Relaxed point defects in CuSCaSrF3 (P4/nmm)

Each is one defect in a periodic cell, named by the atoms that it adds and removes. Nearby atoms may have rearranged, and its site needn't be the most stable one. Unless it was free, the lattice is the bulk crystal's, which may come from another functional.

F in place of one Sr atom (Ca16Cu16F49S16Sr15, charge -3), relaxed in r2SCAN:
112
Lattice="7.8385 7.8385 0 -7.8385 7.8385 0 0 0 14.1056" pbc="T T T"
Cu -4.856 4.883 0.006
Cu -0.954 4.896 0.003
Cu 2.982 4.915 0.007
Cu -4.845 8.819 0.006
Cu -0.928 8.818 0.011
Cu -0.954 12.74 0.003
S -6.85 8.818 1.277
S 4.867 8.817 1.328
S -2.908 4.897 1.374
S 1.008 4.938 1.367
S -2.883 8.818 1.357
S 1.002 8.818 1.399
S -2.908 12.739 1.374
S 1.008 12.698 1.365
Ca -0.961 6.857 2.745
Ca 2.974 6.866 2.749
Ca -0.961 10.778 2.746
Ca -0.926 2.903 2.771
Ca -4.937 6.896 2.772
Ca -4.937 10.736 2.775
Ca 2.974 10.768 2.75
Ca -0.926 14.729 2.767
F 0.99 3.013 3.924
F -4.829 8.815 3.918
F 6.79 8.815 3.871
F 0.99 14.618 3.92
F -2.923 2.952 4.019
F -4.878 4.888 4.029
F -0.963 4.923 4.032
F 2.959 4.908 4.029
F 0.997 6.84 4.047
F 4.916 6.844 4.02
F -2.92 6.864 4.02
F -1 8.817 4.047
F 2.984 8.816 4.033
F -2.921 10.77 4.019
F 0.997 10.795 4.046
F -0.963 12.712 4.032
Sr -2.924 4.912 5.502
Sr -3.067 8.819 5.543
Sr 0.984 8.819 5.505
Sr -2.924 12.72 5.501
Sr 0.999 4.78 5.562
Sr 5.073 8.821 5.576
Sr 1 12.853 5.561
F -2.906 3.006 6.926
F 4.932 6.793 6.925
F 2.917 8.818 6.887
F -0.847 0.979 6.98
F -4.839 4.866 7.03
F -1 4.916 7.011
F 2.999 4.933 7.03
F -2.914 6.842 7.013
F 1.016 6.851 7.018
F -0.987 8.819 6.999
F -2.914 10.796 7.014
F 1.016 10.786 7.019
F -1.001 12.723 7.011
F 0.982 3.128 7.249
F -4.769 8.818 7.204
F 0.982 14.504 7.251
Sr -1.008 2.822 8.495
Sr 2.93 2.934 8.519
Sr -0.947 6.838 8.488
Sr -4.908 6.864 8.519
Sr 3.054 6.949 8.5
Sr 6.831 6.978 8.497
Sr 3.056 10.69 8.499
Sr -0.947 10.801 8.487
F 4.875 8.818 8.7
F -4.878 4.891 10.008
F -0.938 4.904 9.998
F 2.959 4.91 10.007
F -2.898 6.873 10.012
F 0.997 6.857 9.984
F -0.971 8.82 9.984
F -2.899 10.767 10.011
F 0.997 10.785 9.984
F -0.939 12.735 9.999
F 1.014 2.932 10.085
F -2.916 3.1 10.111
F 4.922 6.698 10.111
F -6.824 6.87 10.086
F -4.848 8.82 10.085
F 2.777 8.819 10.111
F -0.821 0.981 10.151
Ca 4.901 8.818 11.063
Ca 1.008 4.909 11.279
Ca -2.91 4.962 11.345
Ca -2.904 8.82 11.326
Ca 0.923 8.82 11.345
Ca -2.911 12.677 11.346
Ca 1.008 12.731 11.279
Ca -6.781 8.82 11.382
S -0.953 2.975 12.684
S 2.932 6.841 12.667
S -4.851 6.852 12.699
S -0.952 6.877 12.675
S -4.851 10.786 12.699
S -0.952 10.762 12.675
S 2.932 10.797 12.668
S -0.953 14.663 12.683
Cu -2.924 2.924 14.005
Cu 4.914 6.87 14.004
Cu 2.954 8.818 14.014
Cu 6.799 8.819 14.037
Cu 0.987 2.995 14.074
Cu -2.898 6.85 14.103
Cu 1.018 6.877 14.093
Cu -2.898 10.786 14.103
Cu 1.017 10.757 14.093
Cu 0.985 14.641 14.072

F in place of one Ca atom (Ca15Cu16F49S16Sr16, charge -3), loosely relaxed in r2SCAN:
112
Lattice="7.8385 7.8385 0 -7.8385 7.8385 0 0 0 14.1056" pbc="T T T"
Cu -2.965 2.972 0.007
Cu -4.883 4.934 0.007
Cu -2.946 6.811 0
Cu 4.889 6.825 0.006
Cu -2.945 10.828 0.001
Cu -1.012 12.766 0.006
Cu -0.947 4.866 0.084
Cu 2.88 4.89 0.078
Cu 0.967 6.875 0.069
Cu -0.976 8.839 0.084
Cu 2.911 8.835 0.087
Cu 0.95 10.817 0.054
S 0.969 0.986 1.421
S -2.942 8.821 1.433
S 4.883 8.815 1.437
S 0.973 12.753 1.434
S -2.954 4.913 1.487
S 0.971 4.941 1.48
S 4.898 4.915 1.485
S 0.971 8.831 1.476
Ca -0.983 2.937 2.743
Ca 2.929 2.941 2.744
Ca -4.906 6.868 2.749
Ca -0.987 6.869 2.77
Ca 2.932 6.87 2.773
Ca 6.851 6.866 2.751
Ca -0.996 10.803 2.759
Ca 2.941 10.803 2.758
F 0.975 2.959 4.047
F -4.89 8.827 4.042
F 6.837 8.825 4.043
F 0.974 14.697 4.01
F -2.945 2.956 4.085
F -4.892 4.905 4.089
F -0.985 4.907 4.09
F 2.933 4.91 4.092
F -2.933 6.866 4.098
F 0.972 6.888 4.111
F 4.879 6.866 4.101
F -0.972 8.838 4.092
F 2.918 8.838 4.09
F -2.947 10.795 4.088
F 0.973 10.776 4.072
F -1.001 12.744 4.092
Sr 0.974 1 5.576
Sr -2.93 4.902 5.608
Sr 0.974 4.914 5.58
Sr 4.878 4.901 5.611
Sr -2.922 8.841 5.576
Sr 0.976 8.844 5.608
Sr 4.867 8.842 5.573
Sr 0.975 12.72 5.565
F 0.972 14.674 6.791
F -4.848 8.833 6.912
F 6.795 8.833 6.909
F 0.975 2.987 6.956
F -4.876 4.914 7.034
F -1.015 12.755 7.036
F -2.941 2.951 7.095
F -0.976 4.895 7.084
F 2.924 4.898 7.083
F -2.941 6.876 7.066
F 0.975 6.879 7.071
F 4.889 6.879 7.067
F -0.978 8.856 7.096
F 2.927 8.858 7.097
F -2.947 10.79 7.094
F 0.971 10.792 7.082
Sr -0.862 2.796 8.631
Sr -5.023 6.944 8.561
Sr -1.006 6.855 8.592
Sr 2.954 6.856 8.592
Sr -5.02 10.644 8.628
Sr -0.99 10.884 8.626
Sr 2.935 10.886 8.624
Sr -0.862 14.786 8.565
F -6.865 8.621 8.704
F 0.977 13.396 9.16
F -4.471 8.781 9.917
F 6.426 8.778 9.92
F 0.976 3.241 10.001
F -2.951 2.999 10.097
F -0.986 4.923 10.067
F 2.935 4.926 10.069
F -2.881 6.803 10.093
F 4.83 6.801 10.091
F 0.974 6.887 10.072
F -0.971 8.841 10.067
F 2.921 8.841 10.066
F 0.975 10.719 10.104
F -2.94 10.842 10.098
F -4.764 4.91 10.203
F -1.121 12.749 10.201
Ca 0.976 12.704 11.305
Ca -2.868 4.907 11.39
Ca 0.973 4.895 11.381
Ca 4.821 4.907 11.391
Ca -2.914 8.817 11.39
Ca 0.974 8.804 11.394
Ca 4.865 8.814 11.387
S -4.878 6.838 12.729
S -1.008 14.663 12.729
S -1.04 2.98 12.783
S 2.965 2.991 12.786
S -0.968 6.872 12.779
S 2.915 6.878 12.776
S -0.972 10.758 12.769
S 2.902 10.761 12.778
Cu 0.953 2.804 13.986
Cu -6.858 6.927 14.008
Cu -4.933 8.788 14.079
Cu 6.869 8.762 14.067

F in place of one Cu atom (Ca16Cu15F49S16Sr16, charge -2), relaxed in r2SCAN:
112
Lattice="7.8385 7.8385 0 -7.8385 7.8385 0 0 0 14.1056" pbc="T T T"
Cu 1.041 2.926 0.006
Cu 2.94 4.861 0.004
Cu -4.898 4.957 0.037
Cu -6.796 6.857 0.003
Cu -2.998 6.853 0.002
Cu -3 10.762 0.004
S 0.437 0.964 1.122
S -2.403 8.801 1.128
S -2.931 4.868 1.385
S 0.982 4.916 1.39
S 4.898 4.917 1.389
S 1.136 8.82 1.441
S 4.738 8.819 1.441
S 0.974 12.708 1.385
F -4.905 8.892 1.926
Ca -0.992 2.881 2.671
Ca 2.941 2.994 2.736
Ca -0.956 6.911 2.673
Ca 2.94 6.896 2.735
Ca 6.838 6.912 2.671
Ca -0.965 10.72 2.672
Ca 2.94 10.787 2.725
Ca -4.895 6.94 2.752
F 0.984 2.909 4.036
F -0.971 4.881 4.028
F -2.885 6.88 4.028
F -2.941 10.748 4.038
F -0.986 12.721 4.028
F 0.929 14.72 4.026
F -4.897 4.92 4.064
F 2.941 4.945 4.095
F 0.976 6.866 4.069
F 4.905 6.866 4.068
F -0.955 8.836 4.102
F 2.94 8.831 4.113
F 6.837 8.836 4.102
F 0.991 10.784 4.065
F 4.89 10.783 4.065
F -4.896 8.717 4.373
Sr -2.927 4.923 5.503
Sr 0.963 4.886 5.516
Sr 0.98 8.823 5.543
Sr 4.901 8.823 5.542
Sr -2.922 12.725 5.517
Sr 0.97 12.763 5.502
Sr 0.954 0.975 5.575
Sr -2.911 8.814 5.577
F -2.932 2.96 7.023
F -4.899 4.927 7.019
F -0.984 4.898 7.04
F 2.939 4.866 7.027
F 0.97 6.844 7.026
F 4.909 6.844 7.027
F 2.94 8.819 7.039
F 0.973 10.8 7.023
F -0.973 12.738 7.04
F 0.972 2.945 7.058
F -2.934 6.851 7.058
F -4.899 8.822 7.138
F -0.953 8.817 7.082
F 6.834 8.817 7.081
F -2.931 10.784 7.058
F 0.975 14.69 7.058
Sr 2.939 6.838 8.505
Sr 2.94 10.797 8.503
Sr -0.978 2.937 8.567
Sr -4.899 6.87 8.58
Sr -0.986 6.854 8.568
Sr -4.899 10.762 8.587
Sr -0.983 10.776 8.567
Sr -0.974 14.694 8.568
F -0.973 0.975 10.041
F 0.978 2.918 10.047
F -0.982 4.893 10.002
F 2.938 4.904 9.997
F 0.999 6.847 9.978
F 4.878 6.847 9.976
F -6.859 6.868 10.048
F -2.94 6.869 10.047
F -0.987 8.814 10.041
F 2.939 8.816 9.955
F -2.938 10.757 10.047
F 1.001 10.778 9.979
F 4.877 10.777 9.979
F -0.978 12.732 10.002
F 2.939 12.726 9.994
F -4.9 8.813 10.09
Ca 1.001 8.811 11.306
Ca 4.876 8.811 11.305
Ca -2.955 4.899 11.366
Ca 0.992 4.883 11.365
Ca -2.952 12.721 11.364
Ca 0.994 12.737 11.366
Ca -6.844 8.811 11.485
Ca -2.957 8.811 11.483
S -1.058 2.974 12.632
S -0.892 6.786 12.639
S 6.766 6.786 12.637
S 2.936 6.857 12.631
S -0.905 10.812 12.634
S 2.938 10.77 12.637
S 2.939 2.984 12.7
S -4.899 6.806 12.694
Cu -0.562 8.8 13.923
Cu 6.431 8.804 13.924
Cu 2.938 8.805 14.015
Cu -0.984 4.867 14.088
Cu 1.057 6.833 14.079
Cu 4.816 6.83 14.072
Cu 1.049 10.785 14.069
Cu 4.827 10.786 14.065
Cu -0.971 12.709 14.089

S in place of one F atom (Ca16Cu16F47S17Sr16, charge -1), loosely relaxed in r2SCAN:
112
Lattice="7.8385 7.8385 0 -7.8385 7.8385 0 0 0 14.1056" pbc="T T T"
Cu -0.978 4.898 0.007
Cu 2.938 8.817 0.015
Cu -0.977 12.737 0.006
Cu -4.9 8.822 0.075
S 0.865 0.977 1.271
S -2.827 8.819 1.271
S -2.94 4.849 1.365
S 0.982 4.944 1.367
S 4.9 4.946 1.363
S 1.01 8.816 1.409
S 4.867 8.817 1.409
S 0.982 12.687 1.365
Ca -0.989 2.926 2.744
Ca 2.946 3.149 2.658
Ca -4.898 6.646 2.664
Ca -0.971 6.865 2.743
Ca 2.939 6.894 2.745
Ca 6.849 6.865 2.744
Ca 2.94 10.738 2.743
Ca -0.968 10.765 2.743
F -0.981 4.9 4.041
S -4.903 8.821 3.977
F -0.98 12.735 4.041
F 0.812 3.016 4.082
F 2.939 4.963 4.076
F -2.787 6.776 4.069
F 0.99 6.862 4.063
F 4.887 6.861 4.063
F -0.931 8.813 4.062
F 2.939 8.817 4.077
F 6.808 8.811 4.062
F 0.988 10.769 4.063
F 4.891 10.769 4.063
F -2.781 10.857 4.07
F 2.939 12.665 4.076
F 0.825 14.614 4.072
Sr -2.93 4.907 5.549
Sr 0.87 0.978 5.632
Sr 0.971 4.887 5.55
Sr -2.831 8.817 5.63
Sr 0.99 8.815 5.557
Sr 4.888 8.814 5.557
Sr -2.931 12.725 5.55
Sr 0.969 12.745 5.55
F -2.949 2.948 7.049
F 0.988 10.786 7.05
F 0.954 2.953 7.1
F -4.899 4.909 7.052
F -0.98 4.898 7.062
F 2.939 4.887 7.053
F -2.914 6.842 7.096
F 0.988 6.847 7.05
F 4.89 6.846 7.05
F -0.889 8.817 7.132
F 2.939 8.817 7.055
F 6.767 8.818 7.133
F -2.914 10.79 7.097
F -0.981 12.736 7.062
F 0.954 14.68 7.097
F -4.899 8.818 7.178
Sr 2.939 6.848 8.539
Sr 2.939 10.787 8.539
Sr -0.991 2.946 8.571
Sr -4.9 6.861 8.563
Sr -0.97 6.851 8.57
Sr 6.847 6.85 8.57
Sr -4.899 10.775 8.564
Sr -0.97 10.785 8.57
F -0.98 4.9 10.04
F 2.938 4.905 10.043
F 0.992 6.858 10.028
F 4.885 6.858 10.028
F 2.939 8.818 10.013
F 0.992 10.78 10.028
F 4.885 10.781 10.028
F -0.98 12.737 10.04
F 2.939 12.732 10.042
F 0.976 2.939 10.056
F -2.936 6.861 10.054
F -4.9 8.819 10.086
F -0.98 8.818 10.056
F 6.857 8.818 10.057
F -2.936 10.777 10.055
F 0.976 14.7 10.055
Ca 0.986 8.818 11.347
Ca 4.891 8.819 11.346
Ca 0.979 0.98 11.383
Ca -2.941 4.897 11.361
Ca 0.981 4.902 11.361
Ca 4.897 4.902 11.36
Ca -2.94 8.819 11.383
Ca 0.982 12.736 11.361
S -1.014 2.962 12.672
S 2.94 2.965 12.724
S -4.899 6.834 12.724
S -0.947 6.835 12.674
S 6.825 6.835 12.673
S 2.938 6.893 12.675
S 2.939 10.742 12.675
S -0.946 10.8 12.672
Cu 0.954 2.966 14.096
Cu 2.939 4.965 14.068
Cu -2.917 6.829 14.096
Cu 0.983 6.9 14.093
Cu 4.894 6.903 14.09
Cu -0.913 8.818 14.064
Cu 6.791 8.818 14.063
Cu 0.984 10.732 14.091
Cu 4.895 10.733 14.091
Cu -2.912 10.806 14.093
Cu 2.94 12.671 14.068
Cu 0.956 14.667 14.095

S in place of one Sr atom (Ca16Cu16F48S17Sr15, charge -2), loosely relaxed in r2SCAN:
112
Lattice="7.8385 7.8385 0 -7.8385 7.8385 0 0 0 14.1056" pbc="T T T"
Cu -0.945 4.906 0.004
Cu 2.962 4.922 0.004
Cu -4.843 8.823 0.001
Cu 2.98 8.823 -0.001
Cu -1.017 12.739 0.002
S 0.974 0.985 1.286
S -2.871 8.82 1.339
S 0.992 12.623 1.278
S -2.901 4.896 1.374
S 1.001 4.931 1.377
S 4.905 4.911 1.388
S 1.019 8.802 1.408
S 4.923 8.825 1.427
Ca -4.811 6.886 2.681
Ca -0.926 6.86 2.748
Ca -0.951 10.775 2.731
Ca -0.924 2.93 2.774
Ca 2.948 6.855 2.779
Ca -4.935 10.72 2.787
Ca 2.963 10.779 2.772
Ca -0.963 14.705 2.76
F 1.064 14.466 3.591
F 0.982 2.991 3.934
F -4.815 8.777 3.903
F -4.842 4.882 4.037
F -0.961 4.908 4.038
F -2.873 6.87 4.019
F 4.9 6.891 4.044
F -0.992 8.831 4.041
F -2.92 10.77 4.019
F -0.984 12.712 4.008
F -0.941 0.983 4.144
F -2.896 2.905 4.059
F 2.962 4.899 4.051
F 0.995 6.838 4.084
F 2.959 8.827 4.088
F 0.993 10.836 4.066
Sr -2.918 4.938 5.499
Sr -3.061 8.824 5.537
Sr 0.95 8.845 5.521
Sr -2.905 12.73 5.503
Sr 0.973 12.964 5.485
Sr 0.992 4.76 5.572
Sr 4.911 8.792 5.672
S -0.024 0.248 5.801
F -2.919 3.051 6.922
F -0.998 4.905 7.038
F 2.964 4.89 7.029
F -4.929 4.985 7.021
F 4.85 6.734 6.975
F -2.91 6.843 7.027
F 0.992 6.841 7.011
F -0.995 8.834 7.015
F 2.849 8.835 6.982
F -2.897 10.822 7.015
F 1.005 10.856 6.985
F -0.932 12.792 7.053
F -4.738 8.82 7.222
F 0.942 3.042 7.25
F -6.917 7.058 7.273
F 5.197 8.836 8.375
Sr 2.925 2.934 8.526
Sr -0.949 6.854 8.496
Sr 2.988 6.904 8.504
Sr -0.945 10.812 8.488
Sr 3.021 10.763 8.481
Sr -1.01 2.884 8.551
Sr -4.87 6.9 8.571
Sr 6.742 6.921 8.582
F -4.871 4.908 10.019
F -0.954 4.904 10
F 2.944 4.912 10.023
F -2.891 6.885 10.026
F 1.002 6.871 10.002
F -0.942 8.837 9.982
F 2.889 8.841 10.024
F -2.908 10.78 10.003
F 1.016 10.806 9.98
F -0.981 12.746 10.016
F 0.998 2.944 10.089
F -2.937 3.057 10.084
F 4.864 6.775 10.117
F -4.86 8.83 10.103
F 0.991 14.679 10.055
F -0.824 0.983 10.16
Ca 4.917 8.846 11.169
Ca 0.996 4.909 11.314
Ca -2.883 8.842 11.332
Ca 0.99 8.834 11.315
Ca 0.996 12.736 11.315
Ca -2.913 4.944 11.356
Ca -6.783 8.819 11.402
Ca -2.94 12.696 11.36
S -0.973 10.753 12.647
S -0.976 2.974 12.694
S -4.856 6.85 12.7
S -0.937 6.871 12.665
S 2.951 6.875 12.689
S -4.862 10.799 12.702
S 2.969 10.757 12.671
S -0.978 14.676 12.69
Cu 0.986 10.711 14.021
Cu 0.989 2.974 14.097
Cu -4.848 4.884 14.098
Cu -2.872 6.857 14.073
Cu 1.021 6.866 14.092
Cu 4.9 6.91 14.084
Cu -0.911 8.818 14.095
Cu 6.804 8.818 14.053
Cu 4.908 10.734 14.087
Cu -2.906 10.8 14.102
Cu 0.979 14.638 14.091

S in place of one Sr atom (Ca16Cu16F48S17Sr15, charge -4), relaxed in r2SCAN:
112
Lattice="7.8385 7.8385 0 -7.8385 7.8385 0 0 0 14.1056" pbc="T T T"
S 0.993 4.964 1.342
S -6.83 8.825 1.256
S 4.837 8.823 1.312
S 0.994 12.678 1.338
S -2.929 4.901 1.373
S -2.864 8.818 1.361
S 0.995 8.822 1.396
S -2.93 12.741 1.369
Ca -0.915 2.919 2.736
Ca -0.927 6.859 2.731
Ca 2.981 6.874 2.75
Ca -0.925 10.788 2.729
Ca -0.915 14.725 2.727
Ca -4.927 6.912 2.751
Ca -4.934 10.731 2.758
Ca 2.979 10.773 2.756
F 6.774 8.821 3.779
F 0.996 3.029 3.912
F -4.792 8.821 3.912
F 0.999 14.607 3.883
F -2.907 2.927 4.015
F -4.908 4.91 3.995
F -0.939 4.916 3.987
F 2.937 4.899 3.991
F -2.893 6.879 3.978
F 4.933 6.876 4.01
F -0.943 8.823 4.02
F 3.013 8.821 4.019
F -2.895 10.768 3.976
F -0.937 12.73 3.993
F 1.016 6.816 4.053
F 1.012 10.833 4.051
Sr -2.933 4.916 5.415
Sr -2.928 12.73 5.416
Sr -2.979 8.824 5.526
Sr 1.035 8.821 5.471
Sr 0.981 4.756 5.613
Sr 5.229 8.809 5.645
Sr 0.967 12.921 5.623
S 0.273 0.855 6.89
F -2.872 3.013 6.922
F -1.081 4.904 6.853
F 3.056 4.876 6.894
F -4.808 4.959 6.887
F 4.953 6.782 6.927
F 1.036 6.878 6.943
F 2.983 8.827 6.869
F 1.036 10.764 6.912
F -1.073 12.776 6.872
F -2.915 6.822 6.959
F -0.935 8.825 6.979
F -2.886 10.83 6.965
F -4.518 8.828 7.283
F 0.935 4.254 8.069
F 0.927 13.145 8.289
Sr -0.946 6.779 8.41
Sr 3.032 6.885 8.425
Sr 3.024 10.785 8.42
Sr -0.912 10.881 8.418
Sr 2.845 2.917 8.509
Sr -5.054 6.893 8.499
Sr -0.98 2.845 8.597
Sr 6.833 6.885 8.64
F 5.026 8.805 8.613
F -2.943 6.889 9.931
F 0.992 6.867 9.935
F -0.967 8.822 9.902
F -2.938 10.758 9.945
F -4.82 4.92 10.011
F -1.018 4.932 10.038
F 2.977 4.891 10.004
F 2.791 8.823 9.967
F 1.002 10.744 9.95
F -2.961 3.089 10.092
F 4.852 6.707 10.119
F -4.889 8.822 10.102
F -1.058 12.683 10.101
F 1.001 2.869 10.229
F -6.844 6.952 10.239
F -0.887 0.979 10.284
Ca 4.839 8.826 11.03
Ca 1.005 12.724 11.13
Ca 0.989 4.914 11.185
Ca -2.906 8.819 11.225
Ca -2.936 4.982 11.329
Ca 0.93 8.812 11.254
Ca -2.972 12.653 11.359
Ca -6.804 8.83 11.465
S -0.973 6.892 12.629
S 2.898 6.863 12.629
S -0.971 10.733 12.638
S 2.912 10.781 12.62
S -0.991 3 12.718
S -4.837 6.844 12.706
S -4.842 10.798 12.709
S -0.996 14.648 12.723
Cu 0.981 6.903 14.018
Cu 4.846 6.866 14.01
Cu 2.911 8.83 14.017
Cu 6.789 8.819 14.044
Cu 0.999 10.756 14.012
Cu 4.851 10.777 14.009
Cu 0.982 14.626 14.031
Cu 0.98 3.01 14.054
Cu 2.949 4.942 14.1
Cu -0.978 4.95 14.094
Cu -2.89 6.861 14.096
Cu -4.819 8.817 14.102
Cu -0.924 8.819 14.082
Cu -2.893 10.775 14.099
Cu -0.977 12.682 14.076
Cu 2.957 12.701 14.099

S in place of one Ca atom (Ca15Cu16F48S17Sr16, charge -2), loosely relaxed in r2SCAN:
112
Lattice="7.8385 7.8385 0 -7.8385 7.8385 0 0 0 14.1056" pbc="T T T"
Cu 4.83 6.856 0.032
Cu 2.879 8.829 0.022
Cu -0.94 8.858 0.005
Cu -1.056 12.728 0.002
Cu -0.913 4.884 0.093
Cu 2.855 4.925 0.094
Cu -2.669 6.937 0.187
Cu 2.852 12.447 0.207
S 0.935 0.981 1.429
S -3.053 5.012 1.366
S 0.921 12.763 1.443
S 0.938 5.022 1.495
S 4.861 4.95 1.498
S -2.96 8.881 1.453
S 0.95 8.865 1.481
S 4.833 8.855 1.457
Ca -0.99 2.957 2.701
Ca 2.896 2.987 2.735
Ca -4.935 6.888 2.773
Ca -0.967 6.916 2.822
Ca 2.883 6.893 2.781
Ca 6.809 6.883 2.754
Ca -1.023 10.825 2.797
Ca 2.878 10.78 2.818
F -2.964 2.966 4.042
F 0.937 3 4.041
F -4.925 8.861 4.045
F 6.793 8.859 4.045
F -1.01 4.921 4.054
F 2.885 4.936 4.095
F -2.963 6.901 4.088
F 4.852 6.911 4.094
F -1.017 8.868 4.122
F 2.893 8.853 4.13
F -2.988 10.807 4.092
F 0.936 10.819 4.124
F -1.009 12.778 4.108
F 2.896 12.76 4.091
F 0.935 14.716 4.052
F 0.949 6.916 4.161
Sr 0.923 1.036 5.499
Sr -2.951 4.903 5.537
Sr 0.942 4.93 5.602
Sr 4.845 4.946 5.565
Sr -2.993 8.856 5.636
Sr 0.941 8.869 5.634
Sr 4.863 8.859 5.602
Sr 0.946 12.785 5.643
F -6.881 6.975 6.946
F -5.019 8.837 6.949
F 0.955 2.965 7.012
F -4.867 4.905 6.997
F -2.944 6.824 6.984
F 6.83 8.841 7.009
F -2.96 10.863 7.026
F -1.065 12.753 7.033
F -1.015 4.935 7.073
F 2.9 4.92 7.087
F 0.924 6.893 7.103
F 4.873 6.894 7.078
F -1.001 8.872 7.079
F 2.905 8.875 7.105
F 0.927 10.803 7.097
F 4.863 10.812 7.073
Sr -4.877 6.842 8.528
Sr -0.975 2.933 8.581
Sr -1.09 6.935 8.615
Sr 2.908 6.888 8.592
Sr -4.878 10.722 8.572
Sr -1.052 10.831 8.639
Sr 2.869 10.888 8.624
Sr -0.932 14.678 8.575
F -3.355 8.808 8.914
F 0.994 13.212 8.95
F 1.004 3.113 9.877
F 6.685 8.798 9.874
F -2.95 2.958 10.066
F -0.995 4.915 10.06
F 2.925 4.947 10.062
F 0.944 6.859 10.071
F 4.846 6.869 10.056
F -0.922 8.85 10.117
F 2.935 8.856 10.069
F 0.944 10.733 10.119
F -4.757 4.897 10.211
F -2.938 6.714 10.198
F -3.002 10.928 10.191
F -1.144 12.783 10.178
S -5.976 7.994 11.009
Ca -2.998 8.826 11.183
Ca 0.959 12.806 11.191
Ca 0.973 4.812 11.333
Ca 4.983 8.819 11.317
Ca -2.868 4.837 11.448
Ca 4.804 4.987 11.447
Ca 0.993 8.804 11.387
S -1.004 6.906 12.716
S -5.074 7.009 12.656
S -0.997 10.789 12.744
S 2.907 10.79 12.725
S -1.03 3.007 12.797
S 2.958 3.04 12.814
S 6.767 6.825 12.767
S 2.884 6.911 12.759
Cu 0.983 2.457 13.764
Cu 0.923 6.853 14.094
Cu 6.818 8.709 14.101
Cu -4.748 8.765 14.096
Cu 4.889 10.682 14.102
Cu -2.928 10.837 14.102
Cu 0.918 10.753 14.093
Cu 0.949 14.594 14.088

S in place of one Ca atom (Ca15Cu16F48S17Sr16, charge -4), loosely relaxed in r2SCAN:
112
Lattice="7.8385 7.8385 0 -7.8385 7.8385 0 0 0 14.1056" pbc="T T T"
Cu -0.903 4.87 0.101
Cu 2.845 4.866 0.097
Cu -2.91 6.878 0.089
Cu 0.967 6.864 0.084
Cu 4.865 6.872 0.09
Cu -0.969 8.797 0.097
Cu 2.934 8.787 0.095
Cu 4.969 10.641 0.091
Cu -2.953 10.691 0.094
Cu 0.992 10.743 0.09
Cu -0.992 12.697 0.098
Cu 2.95 12.694 0.096
S -2.92 4.881 1.474
S 4.879 4.881 1.479
S 0.976 4.978 1.514
S -6.871 8.774 1.549
S -2.874 8.808 1.511
S 4.831 8.802 1.521
S 0.98 12.707 1.499
S 0.981 8.839 1.552
Ca -0.955 2.948 2.737
Ca 2.915 2.948 2.728
Ca -4.898 6.868 2.749
Ca -0.954 6.883 2.823
Ca 2.905 6.88 2.824
Ca 6.857 6.869 2.753
Ca -0.982 10.752 2.826
Ca 2.944 10.752 2.824
F -4.863 8.825 4.041
F 6.821 8.824 4.045
F -2.929 2.939 4.118
F 0.982 2.992 4.051
F -0.968 4.917 4.123
F 2.924 4.915 4.124
F -2.939 6.878 4.117
F 4.893 6.877 4.118
F -2.951 10.779 4.117
F -0.972 12.735 4.117
F 2.933 12.733 4.116
F 0.982 14.651 4.068
F 0.978 6.899 4.203
F -0.966 8.833 4.199
F 2.924 8.833 4.201
F 0.98 10.781 4.176
Sr 0.977 0.991 5.481
Sr -2.937 4.911 5.59
Sr 4.897 4.912 5.588
Sr 0.976 4.916 5.673
Sr -2.95 8.832 5.665
Sr 0.978 8.843 5.701
Sr 4.913 8.833 5.666
Sr 0.98 12.752 5.671
F -0.924 0.995 6.914
F 0.98 2.905 6.909
F -6.857 6.922 6.921
F -4.954 8.835 6.913
F -2.942 2.992 7.077
F -4.86 4.907 7.085
F -1.022 4.932 7.083
F 2.979 4.931 7.082
F -2.937 6.838 7.077
F 4.893 6.835 7.08
F -2.941 10.833 7.078
F -1.019 12.744 7.085
F 0.977 6.896 7.163
F -0.979 8.844 7.163
F 2.936 8.842 7.163
F 0.979 10.789 7.169
Sr -0.923 2.92 8.602
Sr 2.879 2.918 8.607
Sr -4.938 6.925 8.604
Sr 6.901 6.926 8.602
Sr -1.036 6.843 8.685
Sr 2.989 6.84 8.686
Sr -1.036 10.836 8.689
Sr 2.996 10.839 8.688
F 0.981 4.38 9.08
F -3.525 8.841 9.095
F 5.494 8.839 9.1
F 0.98 13.375 9.119
S 0.982 0.997 9.962
F 0.979 6.98 10.118
F 0.981 10.739 10.134
F -2.931 3.084 10.222
F -1.093 4.935 10.246
F -2.949 6.76 10.249
F 4.904 6.758 10.245
F -0.94 8.846 10.162
F 2.901 8.845 10.159
F -2.949 10.922 10.227
F -1.098 12.743 10.249
F -4.783 4.904 10.253
F 3.05 4.932 10.251
Ca 0.978 4.996 11.284
Ca -2.971 8.848 11.291
Ca 4.93 8.846 11.287
Ca 0.979 12.755 11.28
Ca 0.982 8.852 11.475
Ca -2.933 4.907 11.563
Ca 4.891 4.909 11.564
Cu 0.986 1.97 11.919
S -0.983 2.985 12.788
S 2.949 2.968 12.806
S -4.842 6.836 12.83
S 6.797 6.839 12.83
S -0.952 6.89 12.805
S 2.905 6.881 12.811
S -0.952 10.762 12.823
S 2.934 10.755 12.83
Cu -0.437 1.025 13.839
Cu -5.466 8.843 13.859
Cu 0.977 14.507 14.012
